Relaxed structures from a DFT study of an adlayer of atomic H on Al-terminated θ-CuAl2(001)

They can include metastable forms and reference structures, such as a clean host or a free molecule. Learned potentials proposed many of the starting structures, and made any amorphous part.

A slab (Al64Cu24H20), relaxed in rev-vdW-DF2 with the first 48 atoms held:
108
Lattice="12.0884 0 0 0 12.0884 0 0 0 22.5" pbc="T T F"
Al 3.979 0.957 6
Al 10.023 0.957 6
Al 0.957 2.065 6
Al 7.001 2.065 6
Al 5.088 3.979 6
Al 11.132 3.979 6
Al 2.065 5.088 6
Al 8.11 5.088 6
Al 3.979 7.001 6
Al 10.023 7.001 6
Al 0.957 8.11 6
Al 7.001 8.11 6
Al 5.088 10.023 6
Al 11.132 10.023 6
Al 2.065 11.132 6
Al 8.11 11.132 6
Cu 0 0 7.218
Cu 6.044 0 7.218
Cu 3.022 3.022 7.218
Cu 9.066 3.022 7.218
Cu 0 6.044 7.218
Cu 6.044 6.044 7.218
Cu 3.022 9.066 7.218
Cu 9.066 9.066 7.218
Al 2.065 0.957 8.435
Al 8.11 0.957 8.435
Al 5.088 2.065 8.435
Al 11.132 2.065 8.435
Al 0.957 3.979 8.435
Al 7.001 3.979 8.435
Al 3.979 5.088 8.435
Al 10.023 5.088 8.435
Al 2.065 7.001 8.435
Al 8.11 7.001 8.435
Al 5.088 8.11 8.435
Al 11.132 8.11 8.435
Al 0.957 10.023 8.435
Al 7.001 10.023 8.435
Al 3.979 11.132 8.435
Al 10.023 11.132 8.435
Cu 0 0 9.653
Cu 6.044 0 9.653
Cu 3.022 3.022 9.653
Cu 9.066 3.022 9.653
Cu 0 6.044 9.653
Cu 6.044 6.044 9.653
Cu 3.022 9.066 9.653
Cu 9.066 9.066 9.653
Al 3.911 0.858 10.715
Al 0.891 2.119 10.731
Al 5.213 3.904 10.734
Al 2.116 5.17 10.742
Al 9.955 6.902 10.715
Al 6.935 8.163 10.732
Al 11.258 9.949 10.734
Al 8.161 11.214 10.742
Al 10.093 1.044 10.884
Al 7.121 1.978 10.907
Al 11.117 3.995 10.917
Al 8.065 5.033 10.892
Al 4.048 7.088 10.883
Al 1.077 8.023 10.907
Al 5.073 10.039 10.917
Al 2.021 11.077 10.892
Cu 3.06 3.033 12.053
Cu 0.003 6.007 12.106
Cu 9.104 9.077 12.053
Cu 6.047 12.051 12.106
Cu 9.152 3.097 12.192
Cu 6.058 6.015 12.162
Cu 3.108 9.141 12.192
Cu 0.014 12.059 12.162
Al 5.168 2.131 12.836
Al 3.847 5.186 12.834
Al 11.213 8.175 12.836
Al 9.891 11.229 12.834
Al 2.174 0.927 12.863
Al 8.219 6.971 12.863
Al 1.024 3.856 13.04
Al 7.069 9.901 13.041
H 7.981 2.471 13.096
H 1.938 8.516 13.096
Al 10.917 1.833 13.518
Al 7.18 4.155 13.502
Al 10.255 4.945 13.464
Al 4.875 7.877 13.517
Al 1.136 10.2 13.502
Al 4.211 10.99 13.464
H 9.019 0.112 13.931
H 2.976 6.155 13.933
H 3.114 0.184 14.038
H 0.179 2.782 13.988
H 5.885 3.054 14.039
H 9.159 6.228 14.038
H 6.223 8.827 13.989
H 11.93 9.098 14.039
Al 7.304 0.217 14.177
Al 1.26 6.26 14.177
H 1.388 4.592 14.598
H 7.433 10.637 14.599
H 10.835 4.67 14.941
H 4.791 10.716 14.941
H 10.512 1.507 15.03
H 7.667 4.501 14.986
H 4.467 7.551 15.029
H 1.623 10.545 14.986
H 7.053 1.104 15.468
H 1.006 7.145 15.469

A slab (Al64Cu24H20), relaxed in rev-vdW-DF2 with the first 48 atoms held:
108
Lattice="12.0884 0 0 0 12.0884 0 0 0 22.5" pbc="T T F"
Al 3.979 0.957 6
Al 10.023 0.957 6
Al 0.957 2.065 6
Al 7.001 2.065 6
Al 5.088 3.979 6
Al 11.132 3.979 6
Al 2.065 5.088 6
Al 8.11 5.088 6
Al 3.979 7.001 6
Al 10.023 7.001 6
Al 0.957 8.11 6
Al 7.001 8.11 6
Al 5.088 10.023 6
Al 11.132 10.023 6
Al 2.065 11.132 6
Al 8.11 11.132 6
Cu 0 0 7.218
Cu 6.044 0 7.218
Cu 3.022 3.022 7.218
Cu 9.066 3.022 7.218
Cu 0 6.044 7.218
Cu 6.044 6.044 7.218
Cu 3.022 9.066 7.218
Cu 9.066 9.066 7.218
Al 2.065 0.957 8.435
Al 8.11 0.957 8.435
Al 5.088 2.065 8.435
Al 11.132 2.065 8.435
Al 0.957 3.979 8.435
Al 7.001 3.979 8.435
Al 3.979 5.088 8.435
Al 10.023 5.088 8.435
Al 2.065 7.001 8.435
Al 8.11 7.001 8.435
Al 5.088 8.11 8.435
Al 11.132 8.11 8.435
Al 0.957 10.023 8.435
Al 7.001 10.023 8.435
Al 3.979 11.132 8.435
Al 10.023 11.132 8.435
Cu 0 0 9.653
Cu 6.044 0 9.653
Cu 3.022 3.022 9.653
Cu 9.066 3.022 9.653
Cu 0 6.044 9.653
Cu 6.044 6.044 9.653
Cu 3.022 9.066 9.653
Cu 9.066 9.066 9.653
Al 3.913 6.906 10.713
Al 9.957 6.906 10.713
Al 0.89 8.204 10.713
Al 6.935 8.204 10.713
Al 4.021 1.001 10.885
Al 10.065 1.001 10.884
Al 0.999 2.021 10.885
Al 7.043 2.021 10.884
Al 5.081 3.953 10.872
Al 11.125 3.953 10.872
Al 2.01 4.986 10.891
Al 8.054 4.986 10.891
Al 5.032 10.125 10.891
Al 11.076 10.125 10.891
Al 2.059 11.157 10.872
Al 8.103 11.157 10.872
Cu 0.007 5.986 12.112
Cu 6.052 5.986 12.112
Cu 3.03 9.125 12.112
Cu 9.074 9.125 12.112
Cu 6.04 0.002 12.162
Cu 12.084 0.002 12.162
Cu 3.017 3.02 12.162
Cu 9.062 3.02 12.163
Al 2.17 6.977 12.843
Al 8.215 6.977 12.843
Al 5.193 8.134 12.843
Al 11.236 8.134 12.844
Al 4.219 4.884 13.435
Al 10.264 4.883 13.436
Al 1.198 10.228 13.436
Al 7.242 10.229 13.436
Al 1.769 1.217 13.492
Al 7.813 1.217 13.492
Al 4.792 1.806 13.492
Al 10.835 1.806 13.492
Al 1.17 4.202 13.518
Al 7.214 4.203 13.519
Al 4.193 10.909 13.519
Al 10.238 10.909 13.519
H 3.039 0.061 13.571
H 9.082 0.061 13.57
H 0.016 2.961 13.572
H 6.062 2.96 13.572
H 3.097 6.167 13.985
H 9.141 6.168 13.986
H 0.075 8.944 13.985
H 6.12 8.944 13.985
H 4.662 4.488 14.923
H 10.704 4.487 14.924
H 1.639 10.623 14.924
H 7.682 10.623 14.925
H 10.515 1.449 15.012
H 4.471 1.451 15.012
H 1.449 1.57 15.013
H 7.494 1.57 15.014
H 1.56 4.572 15.017
H 7.605 4.572 15.017
H 4.582 10.538 15.017
H 10.626 10.539 15.017

A slab (Al64Cu24H20), relaxed in rev-vdW-DF2 with the first 48 atoms held:
108
Lattice="12.0884 0 0 0 12.0884 0 0 0 22.5" pbc="T T F"
Al 3.979 0.957 6
Al 10.023 0.957 6
Al 0.957 2.065 6
Al 7.001 2.065 6
Al 5.088 3.979 6
Al 11.132 3.979 6
Al 2.065 5.088 6
Al 8.11 5.088 6
Al 3.979 7.001 6
Al 10.023 7.001 6
Al 0.957 8.11 6
Al 7.001 8.11 6
Al 5.088 10.023 6
Al 11.132 10.023 6
Al 2.065 11.132 6
Al 8.11 11.132 6
Cu 0 0 7.218
Cu 6.044 0 7.218
Cu 3.022 3.022 7.218
Cu 9.066 3.022 7.218
Cu 0 6.044 7.218
Cu 6.044 6.044 7.218
Cu 3.022 9.066 7.218
Cu 9.066 9.066 7.218
Al 2.065 0.957 8.435
Al 8.11 0.957 8.435
Al 5.088 2.065 8.435
Al 11.132 2.065 8.435
Al 0.957 3.979 8.435
Al 7.001 3.979 8.435
Al 3.979 5.088 8.435
Al 10.023 5.088 8.435
Al 2.065 7.001 8.435
Al 8.11 7.001 8.435
Al 5.088 8.11 8.435
Al 11.132 8.11 8.435
Al 0.957 10.023 8.435
Al 7.001 10.023 8.435
Al 3.979 11.132 8.435
Al 10.023 11.132 8.435
Cu 0 0 9.653
Cu 6.044 0 9.653
Cu 3.022 3.022 9.653
Cu 9.066 3.022 9.653
Cu 0 6.044 9.653
Cu 6.044 6.044 9.653
Cu 3.022 9.066 9.653
Cu 9.066 9.066 9.653
Al 9.913 6.85 10.718
Al 0.902 8.189 10.7
Al 6.912 8.171 10.71
Al 8.187 11.203 10.729
Al 6.969 2.087 10.826
Al 3.966 7.004 10.822
Al 3.99 0.982 10.87
Al 10.104 0.987 10.915
Al 1.019 2.009 10.893
Al 11.149 3.925 10.854
Al 5.053 4.01 10.897
Al 2.05 5.016 10.857
Al 5.009 10.088 10.877
Al 11.097 10.095 10.883
Al 2.058 11.128 10.899
Al 7.943 4.899 11.001
Cu 9.118 2.962 12.144
Cu 0.001 5.945 12.099
Cu 5.967 6.114 12.096
Cu 9.112 9.042 12.094
Cu 3.055 9.08 12.147
Cu 6.008 12.075 12.11
Cu 3.048 3.023 12.166
Cu 0.019 12.057 12.182
Al 11.266 8.095 12.828
Al 8.159 6.894 12.87
Al 2.103 6.953 12.855
Al 6.988 9.911 12.852
Al 8.022 0.867 13.107
Al 4.915 1.844 13.43
Al 10.262 4.875 13.412
Al 1.831 1.205 13.471
Al 10.952 1.787 13.493
H 6.051 3.174 13.512
Al 1.238 4.201 13.53
Al 4.316 4.858 13.498
Al 4.907 7.867 13.505
Al 1.215 10.2 13.456
Al 10.238 10.848 13.485
Al 4.202 10.894 13.515
H 3.076 0.06 13.642
H 0.005 3.021 13.56
H 2.995 6.008 13.917
H 9.102 6.115 14.015
H 0.092 8.913 13.978
H 6.19 9.011 14.009
H 8.95 11.893 13.989
Al 7.641 3.336 14.073
H 7.599 1.674 14.604
H 10.666 4.473 14.91
H 1.654 10.59 14.947
H 4.66 1.475 14.963
H 10.459 1.477 14.982
H 1.436 1.59 14.972
H 4.623 4.463 15.014
H 4.53 7.525 15.021
H 4.609 10.529 15.012
H 10.634 10.454 14.983
H 1.507 4.529 15.064
H 7.758 4.304 15.32

A slab (Al64Cu24H24), relaxed in rev-vdW-DF2 with the first 48 atoms held:
112
Lattice="12.0884 0 0 0 12.0884 0 0 0 22.5" pbc="T T F"
Al 3.979 0.957 6
Al 10.023 0.957 6
Al 0.957 2.065 6
Al 7.001 2.065 6
Al 5.088 3.979 6
Al 11.132 3.979 6
Al 2.065 5.088 6
Al 8.11 5.088 6
Al 3.979 7.001 6
Al 10.023 7.001 6
Al 0.957 8.11 6
Al 7.001 8.11 6
Al 5.088 10.023 6
Al 11.132 10.023 6
Al 2.065 11.132 6
Al 8.11 11.132 6
Cu 0 0 7.218
Cu 6.044 0 7.218
Cu 3.022 3.022 7.218
Cu 9.066 3.022 7.218
Cu 0 6.044 7.218
Cu 6.044 6.044 7.218
Cu 3.022 9.066 7.218
Cu 9.066 9.066 7.218
Al 2.065 0.957 8.435
Al 8.11 0.957 8.435
Al 5.088 2.065 8.435
Al 11.132 2.065 8.435
Al 0.957 3.979 8.435
Al 7.001 3.979 8.435
Al 3.979 5.088 8.435
Al 10.023 5.088 8.435
Al 2.065 7.001 8.435
Al 8.11 7.001 8.435
Al 5.088 8.11 8.435
Al 11.132 8.11 8.435
Al 0.957 10.023 8.435
Al 7.001 10.023 8.435
Al 3.979 11.132 8.435
Al 10.023 11.132 8.435
Cu 0 0 9.653
Cu 6.044 0 9.653
Cu 3.022 3.022 9.653
Cu 9.066 3.022 9.653
Cu 0 6.044 9.653
Cu 6.044 6.044 9.653
Cu 3.022 9.066 9.653
Cu 9.066 9.066 9.653
Al 5.166 3.9 10.731
Al 4.005 0.981 10.883
Al 10.23 1.169 10.925
Al 0.989 2.045 10.86
Al 7.058 2.008 10.9
Al 11.096 4.039 10.88
Al 2.02 5.07 10.864
Al 8.085 5.061 10.883
Al 3.996 7.045 10.864
Al 10.056 7.037 10.884
Al 0.962 8.104 10.875
Al 7.021 8.077 10.86
Al 11.11 10.044 10.868
Al 5.027 10.058 10.881
Al 7.897 10.924 10.925
Al 2.029 11.098 10.884
H 9.064 0.002 11.242
Cu 2.991 3.002 12.118
Cu 12.087 6.043 12.145
Cu 6.064 6.075 12.117
Cu 9.071 9.044 12.147
Cu 3.023 9.067 12.145
Cu 0.021 12.083 12.147
Cu 6.017 0.014 12.16
Cu 9.051 3.049 12.16
Al 3.975 5.091 12.879
Al 1.822 7.242 13.443
H 9.068 0 13.498
Al 1.81 1.192 13.465
Al 7.848 1.217 13.479
Al 10.857 1.784 13.524
Al 4.813 1.853 13.464
H 12.05 3.002 13.518
Al 1.172 4.206 13.502
Al 7.212 4.252 13.464
Al 10.261 4.832 13.475
Al 7.873 7.255 13.465
Al 10.886 7.84 13.483
Al 4.858 7.892 13.502
H 6.063 9.103 13.518
H 12.037 9.117 13.542
Al 1.225 10.268 13.483
Al 7.28 10.295 13.524
Al 4.232 10.892 13.475
Al 10.299 10.854 13.46
H 5.968 3.098 13.645
H 9.069 6.047 13.616
H 3.02 12.086 13.616
H 3.038 6.026 13.92
H 1.407 7.659 14.93
H 10.484 1.427 15.029
H 4.399 1.532 14.973
H 1.418 1.616 14.953
H 7.476 1.59 14.982
H 1.507 4.535 15.023
H 10.673 4.456 14.971
H 7.532 4.668 14.973
H 10.521 7.486 14.994
H 4.53 7.556 15.023
H 7.451 7.65 14.953
H 4.611 10.481 14.97
H 10.617 10.537 14.989
H 1.581 10.634 14.993
H 7.639 10.671 15.028

A slab (Al64Cu24H24), relaxed in rev-vdW-DF2 with the first 48 atoms held:
112
Lattice="12.0884 0 0 0 12.0884 0 0 0 22.5" pbc="T T F"
Al 3.979 0.957 6
Al 10.023 0.957 6
Al 0.957 2.065 6
Al 7.001 2.065 6
Al 5.088 3.979 6
Al 11.132 3.979 6
Al 2.065 5.088 6
Al 8.11 5.088 6
Al 3.979 7.001 6
Al 10.023 7.001 6
Al 0.957 8.11 6
Al 7.001 8.11 6
Al 5.088 10.023 6
Al 11.132 10.023 6
Al 2.065 11.132 6
Al 8.11 11.132 6
Cu 0 0 7.218
Cu 6.044 0 7.218
Cu 3.022 3.022 7.218
Cu 9.066 3.022 7.218
Cu 0 6.044 7.218
Cu 6.044 6.044 7.218
Cu 3.022 9.066 7.218
Cu 9.066 9.066 7.218
Al 2.065 0.957 8.435
Al 8.11 0.957 8.435
Al 5.088 2.065 8.435
Al 11.132 2.065 8.435
Al 0.957 3.979 8.435
Al 7.001 3.979 8.435
Al 3.979 5.088 8.435
Al 10.023 5.088 8.435
Al 2.065 7.001 8.435
Al 8.11 7.001 8.435
Al 5.088 8.11 8.435
Al 11.132 8.11 8.435
Al 0.957 10.023 8.435
Al 7.001 10.023 8.435
Al 3.979 11.132 8.435
Al 10.023 11.132 8.435
Cu 0 0 9.653
Cu 6.044 0 9.653
Cu 3.022 3.022 9.653
Cu 9.066 3.022 9.653
Cu 0 6.044 9.653
Cu 6.044 6.044 9.653
Cu 3.022 9.066 9.653
Cu 9.066 9.066 9.653
Al 9.921 6.91 10.725
Al 4.02 0.963 10.813
Al 11.169 3.94 10.814
Al 5.092 4.033 10.843
Al 3.907 6.918 10.796
Al 0.93 8.118 10.828
Al 2.094 11.183 10.804
Al 8.133 11.184 10.802
Al 10.066 0.991 10.877
Al 1.023 2.029 10.862
Al 6.998 2.049 10.868
Al 1.975 5.002 10.918
Al 8.039 5.027 10.892
Al 6.957 8.123 10.866
Al 5.035 10.07 10.868
Al 11.026 10.161 10.941
Cu 3.121 2.976 12.025
Cu 0.048 0.069 12.104
Cu 5.964 0.054 12.149
Cu 9.041 2.984 12.129
Cu 6.045 6.038 12.138
Cu 12.08 6.046 12.115
Cu 2.98 9.066 12.102
Cu 8.976 9.076 12.098
Al 11.078 8.158 12.859
Al 10.015 5.005 13.113
Al 4.953 8.088 13.093
Al 0.987 10.054 13.106
Al 6.96 10.163 13.115
Al 7.887 1.123 13.416
Al 10.941 1.881 13.401
Al 7.161 4.127 13.409
Al 1.952 7.112 13.362
Al 7.93 7.184 13.391
Al 4.035 10.969 13.433
H 9.252 0.049 13.545
H 2.945 0.233 13.57
Al 4.773 1.79 13.604
H 3.311 2.901 13.582
H 0.228 2.955 13.56
H 2.998 5.741 13.583
H 5.947 3.008 13.75
H 9.26 6.236 13.946
Al 0.376 4.553 14.049
H 12.016 8.992 14.006
H 5.971 9.104 14
Al 9.425 10.526 14.028
Al 4.6 5.659 14.099
Al 1.34 0.371 14.153
H 10.804 4.558 14.607
H 4.534 7.331 14.612
H 7.768 10.555 14.612
H 1.395 10.776 14.649
H 7.512 1.434 14.939
H 10.586 1.594 14.937
H 7.643 4.612 14.863
H 1.622 7.507 14.881
H 7.512 7.605 14.885
H 4.33 10.577 14.955
H 4.566 1.292 15.104
H 1.328 4.686 15.309
H 10.384 10.4 15.288
H 1.323 1.295 15.437
H 4.751 4.732 15.375

A slab (Al64Cu24H24), relaxed in rev-vdW-DF2 with the first 48 atoms held:
112
Lattice="12.0884 0 0 0 12.0884 0 0 0 22.5" pbc="T T F"
Al 3.979 0.957 6
Al 10.023 0.957 6
Al 0.957 2.065 6
Al 7.001 2.065 6
Al 5.088 3.979 6
Al 11.132 3.979 6
Al 2.065 5.088 6
Al 8.11 5.088 6
Al 3.979 7.001 6
Al 10.023 7.001 6
Al 0.957 8.11 6
Al 7.001 8.11 6
Al 5.088 10.023 6
Al 11.132 10.023 6
Al 2.065 11.132 6
Al 8.11 11.132 6
Cu 0 0 7.218
Cu 6.044 0 7.218
Cu 3.022 3.022 7.218
Cu 9.066 3.022 7.218
Cu 0 6.044 7.218
Cu 6.044 6.044 7.218
Cu 3.022 9.066 7.218
Cu 9.066 9.066 7.218
Al 2.065 0.957 8.435
Al 8.11 0.957 8.435
Al 5.088 2.065 8.435
Al 11.132 2.065 8.435
Al 0.957 3.979 8.435
Al 7.001 3.979 8.435
Al 3.979 5.088 8.435
Al 10.023 5.088 8.435
Al 2.065 7.001 8.435
Al 8.11 7.001 8.435
Al 5.088 8.11 8.435
Al 11.132 8.11 8.435
Al 0.957 10.023 8.435
Al 7.001 10.023 8.435
Al 3.979 11.132 8.435
Al 10.023 11.132 8.435
Cu 0 0 9.653
Cu 6.044 0 9.653
Cu 3.022 3.022 9.653
Cu 9.066 3.022 9.653
Cu 0 6.044 9.653
Cu 6.044 6.044 9.653
Cu 3.022 9.066 9.653
Cu 9.066 9.066 9.653
Al 4.013 0.991 10.867
Al 10.057 0.991 10.867
Al 0.991 2.031 10.867
Al 7.035 2.031 10.867
Al 5.054 4.013 10.867
Al 11.098 4.013 10.867
Al 2.032 5.054 10.866
Al 8.075 5.053 10.867
Al 4.014 7.036 10.867
Al 10.057 7.035 10.867
Al 0.991 8.075 10.867
Al 7.035 8.075 10.867
Al 5.053 10.057 10.867
Al 11.098 10.057 10.867
Al 2.031 11.097 10.867
Al 8.075 11.097 10.867
Cu -0.001 0 12.13
Cu 6.044 0 12.131
Cu 3.022 3.022 12.13
Cu 9.066 3.022 12.13
Cu 0 6.045 12.13
Cu 6.044 6.045 12.131
Cu 3.022 9.066 12.131
Cu 9.066 9.066 12.13
H 3.022 -0.001 13.55
H 9.066 0 13.548
Al 1.809 1.213 13.464
Al 7.853 1.213 13.464
Al 4.831 1.811 13.463
Al 10.875 1.81 13.465
H 0.002 3.02 13.549
H 6.047 3.02 13.547
Al 1.212 4.235 13.464
Al 7.256 4.236 13.464
Al 4.233 4.832 13.463
Al 10.278 4.833 13.462
H 3.022 6.045 13.547
H 9.064 6.043 13.549
Al 1.808 7.257 13.464
Al 7.854 7.259 13.464
Al 4.831 7.853 13.464
Al 10.875 7.855 13.464
H 6.045 9.063 13.549
Al 1.213 10.279 13.464
Al 7.255 10.279 13.463
Al 4.235 10.876 13.465
Al 10.278 10.876 13.463
H 0.003 9.064 13.551
H 4.456 1.435 14.966
H 10.501 1.437 14.968
H 1.436 1.586 14.968
H 7.482 1.584 14.969
H 4.608 4.455 14.966
H 10.653 4.458 14.965
H 1.588 4.608 14.967
H 7.63 4.608 14.968
H 4.458 7.48 14.969
H 10.499 7.48 14.967
H 1.434 7.629 14.969
H 7.482 7.629 14.969
H 4.61 10.5 14.968
H 10.652 10.5 14.966
H 1.584 10.653 14.968
H 7.629 10.651 14.967

A slab (Al64Cu24H24), relaxed in rev-vdW-DF2 with the first 48 atoms held:
112
Lattice="12.0884 0 0 0 12.0884 0 0 0 22.5" pbc="T T F"
Al 3.979 0.957 6
Al 10.023 0.957 6
Al 0.957 2.065 6
Al 7.001 2.065 6
Al 5.088 3.979 6
Al 11.132 3.979 6
Al 2.065 5.088 6
Al 8.11 5.088 6
Al 3.979 7.001 6
Al 10.023 7.001 6
Al 0.957 8.11 6
Al 7.001 8.11 6
Al 5.088 10.023 6
Al 11.132 10.023 6
Al 2.065 11.132 6
Al 8.11 11.132 6
Cu 0 0 7.218
Cu 6.044 0 7.218
Cu 3.022 3.022 7.218
Cu 9.066 3.022 7.218
Cu 0 6.044 7.218
Cu 6.044 6.044 7.218
Cu 3.022 9.066 7.218
Cu 9.066 9.066 7.218
Al 2.065 0.957 8.435
Al 8.11 0.957 8.435
Al 5.088 2.065 8.435
Al 11.132 2.065 8.435
Al 0.957 3.979 8.435
Al 7.001 3.979 8.435
Al 3.979 5.088 8.435
Al 10.023 5.088 8.435
Al 2.065 7.001 8.435
Al 8.11 7.001 8.435
Al 5.088 8.11 8.435
Al 11.132 8.11 8.435
Al 0.957 10.023 8.435
Al 7.001 10.023 8.435
Al 3.979 11.132 8.435
Al 10.023 11.132 8.435
Cu 0 0 9.653
Cu 6.044 0 9.653
Cu 3.022 3.022 9.653
Cu 9.066 3.022 9.653
Cu 0 6.044 9.653
Cu 6.044 6.044 9.653
Cu 3.022 9.066 9.653
Cu 9.066 9.066 9.653
Al 9.932 6.915 10.712
Al 4.032 0.958 10.823
Al 11.187 3.919 10.81
Al 3.928 6.929 10.803
Al 0.961 8.097 10.838
Al 2.086 11.179 10.819
Al 10.036 0.975 10.86
Al 1.027 1.977 10.911
Al 7.003 2.047 10.869
Al 5.091 4.044 10.851
Al 1.994 5.003 10.908
Al 8.046 5.038 10.886
Al 6.995 8.131 10.869
Al 5.066 10.074 10.868
Al 11.092 10.072 10.873
Al 8.079 11.142 10.854
Cu 3.117 2.971 12.02
Cu 9.038 3.013 12.114
Cu 0.018 6.022 12.109
Cu 6.078 6.068 12.135
Cu 3.019 9.067 12.094
Cu 9.013 9.121 12.122
Cu 12.052 12.086 12.135
Cu 5.995 0.038 12.162
Al 11.091 8.104 12.862
Al 10.028 5.023 13.104
Al 5.014 8.13 13.083
Al 1.048 10.018 13.13
Al 10.917 1.919 13.381
Al 7.171 4.155 13.421
Al 1.988 7.098 13.353
Al 7.959 7.263 13.418
Al 7.2 10.311 13.417
Al 4.098 10.965 13.431
H 2.983 0.224 13.545
Al 7.824 1.215 13.46
H 0.241 2.944 13.547
Al 10.163 10.915 13.472
H 9.143 0.164 13.585
Al 4.765 1.802 13.592
H 3.286 2.901 13.577
H 3.046 5.745 13.584
H 5.908 3.06 13.686
H 9.253 6.239 13.946
H 6.017 9.166 13.925
Al 0.39 4.539 14.043
H 12.046 8.96 13.989
Al 1.374 0.375 14.104
Al 4.647 5.712 14.114
H 10.816 4.555 14.596
H 4.558 7.381 14.601
H 1.442 10.786 14.637
H 10.584 1.622 14.918
H 7.647 4.617 14.88
H 1.649 7.511 14.865
H 7.466 7.575 14.913
H 7.708 10.743 14.878
H 7.474 1.637 14.959
H 4.345 10.579 14.961
H 10.659 10.652 14.969
H 4.578 1.315 15.097
H 1.345 4.684 15.299
H 1.316 1.315 15.376
H 4.796 4.786 15.39

A slab (Al64Cu24H28), relaxed in rev-vdW-DF2 with the first 48 atoms held:
116
Lattice="12.0884 0 0 0 12.0884 0 0 0 22.5" pbc="T T F"
Al 3.979 0.957 6
Al 10.023 0.957 6
Al 0.957 2.065 6
Al 7.001 2.065 6
Al 5.088 3.979 6
Al 11.132 3.979 6
Al 2.065 5.088 6
Al 8.11 5.088 6
Al 3.979 7.001 6
Al 10.023 7.001 6
Al 0.957 8.11 6
Al 7.001 8.11 6
Al 5.088 10.023 6
Al 11.132 10.023 6
Al 2.065 11.132 6
Al 8.11 11.132 6
Cu 0 0 7.218
Cu 6.044 0 7.218
Cu 3.022 3.022 7.218
Cu 9.066 3.022 7.218
Cu 0 6.044 7.218
Cu 6.044 6.044 7.218
Cu 3.022 9.066 7.218
Cu 9.066 9.066 7.218
Al 2.065 0.957 8.435
Al 8.11 0.957 8.435
Al 5.088 2.065 8.435
Al 11.132 2.065 8.435
Al 0.957 3.979 8.435
Al 7.001 3.979 8.435
Al 3.979 5.088 8.435
Al 10.023 5.088 8.435
Al 2.065 7.001 8.435
Al 8.11 7.001 8.435
Al 5.088 8.11 8.435
Al 11.132 8.11 8.435
Al 0.957 10.023 8.435
Al 7.001 10.023 8.435
Al 3.979 11.132 8.435
Al 10.023 11.132 8.435
Cu 0 0 9.653
Cu 6.044 0 9.653
Cu 3.022 3.022 9.653
Cu 9.066 3.022 9.653
Cu 0 6.044 9.653
Cu 6.044 6.044 9.653
Cu 3.022 9.066 9.653
Cu 9.066 9.066 9.653
Al 10.037 0.971 10.899
Al 4.22 1.165 10.95
Al 7.043 2.022 10.897
Al 5.059 4.008 10.898
Al 4.191 7.214 10.938
Al 10.231 7.242 10.95
Al 0.986 8.081 10.898
Al 7.033 8.11 10.885
Al 5.088 10.055 10.885
Al 11.088 10.065 10.897
Al 8.09 11.112 10.895
Al 1.167 1.83 10.952
Al 10.897 4.188 10.952
Al 1.863 4.885 10.951
Al 7.872 4.865 10.95
Al 1.843 10.894 10.95
H 2.993 0.025 11.202
H 0.023 3.045 11.187
H 3.024 6.046 11.248
H 9.091 6.015 11.202
Cu 3.045 3.019 12.19
Cu 9.045 2.991 12.179
Cu 6.043 6.048 12.175
Cu 12.085 6.068 12.19
Cu 3.025 9.065 12.175
Cu 9.058 9.095 12.163
Cu 6.072 12.081 12.163
Cu 12.057 12.067 12.179
Al 1.806 1.21 13.532
Al 7.853 1.201 13.506
Al 4.838 1.803 13.546
Al 10.854 1.789 13.496
H -0.001 3.024 13.494
Al 1.224 4.247 13.538
Al 7.258 4.232 13.545
Al 4.242 4.828 13.497
Al 10.276 4.829 13.532
H 3.007 6.03 13.542
H 9.065 6.043 13.525
Al 1.805 7.264 13.497
Al 7.847 7.264 13.471
Al 4.82 7.843 13.545
Al 10.868 7.861 13.546
Al 1.209 10.281 13.545
Al 7.26 10.283 13.498
Al 4.242 10.87 13.47
Al 10.267 10.875 13.505
H 3.02 12.087 13.525
H 9.091 0.025 13.633
H 6.026 3.039 13.578
H 0.017 9.048 13.578
H 6.037 9.061 13.563
H 4.474 1.405 15.043
H 10.542 1.477 15.027
H 1.423 1.576 15.031
H 7.45 1.578 15.003
H 10.643 4.446 15.031
H 4.609 4.488 15.011
H 7.639 4.612 15.044
H 4.451 7.473 15.048
H 10.47 7.497 15.043
H 1.466 7.63 15.012
H 7.51 7.626 14.986
H 4.605 10.533 14.985
H 10.645 10.472 15.003
H 7.618 10.64 15.01
H 1.589 10.661 15.044
H 1.573 4.595 15.051
